Computed properties of MgZnNa4Si2Se8 (Amm2)

MgZnNa4Si2Se8 was modelled from MgAg2SiSe4 (I-42m; itself a constructed crystal) by replacing Ag by Na, then replacing 50% of the Mg by Zn in an ordered pattern.

How was it computed?
We optimised the atoms and lattice with plane-wave PBEsol in GPAW, keeping the symmetry. We then ran the hybrid HSE06 (VASP) on the result. For comparison we relaxed it with the machine-learned potential SevenNet-l3i5+D3(BJ).

Computing times, on virtual CPUs of a shared Intel Xeon server
Method | k-points | One run
PBEsol (GPAW) | 4×4×3 | 2.5 min on 4 CPUs
r2SCAN (VASP) | 4×4×3 | not given
mTASK (VASP) | 4×4×3 | not given
HSE12 (VASP) | 2×2×2 | not given
HSE06 (VASP) | 2×2×2 | not given
SevenNet-l3i5+D3(BJ) | n/a | under 1 s on 1 CPU
One run is the wall time to compute the 16-atom cell from scratch, at fixed geometry with those k-points, plus any analysis of its bands, orbitals and charges, which differs between methods.

Where are the atoms?
data_MgZnNa4Si2Se8
_symmetry_space_group_name_H-M 'Amm2'
_symmetry_Int_Tables_number 38
_cell_length_a 7.91
_cell_length_b 7.902
_cell_length_c 13.59
_cell_angle_alpha 90
_cell_angle_beta 90
_cell_angle_gamma 90
loop_
_atom_site_label
_atom_site_fract_x
_atom_site_fract_y
_atom_site_fract_z
Zn1 0 0 0.9995
Mg1 0.5 0 0.5007
Si1 0 0 0.504
Si2 0.5 0 0.9959
Se1 0.2281 0 0.6064
Se2 0.2677 0 0.0978
Se3 0 0.2316 0.4018
Se4 0.5 0.271 0.3938
Na1 0.2456 0.2462 0.2501

What is known of its stability?
At 0 K, SevenNet-l3i5+D3(BJ) finds it unstable against strain.

What does the calculation predict?
Method | Band gap (eV) | Formation energy (eV/atom) | Volume per atom (Å³) | Harmonic-mean electron mass (m_e)
PBEsol | 1.08 | −0.776 | 26.54 | 0.206
HSE06 | 2.18 | n/a | n/a | n/a
SevenNet-l3i5+D3(BJ) | n/a | −0.806 | 26.31 | n/a

In PBEsol the gap is direct in this ordered cell; the valence edge is mainly Se p. mTASK in the program VASP disagrees on the band gap, giving 3.22 eV.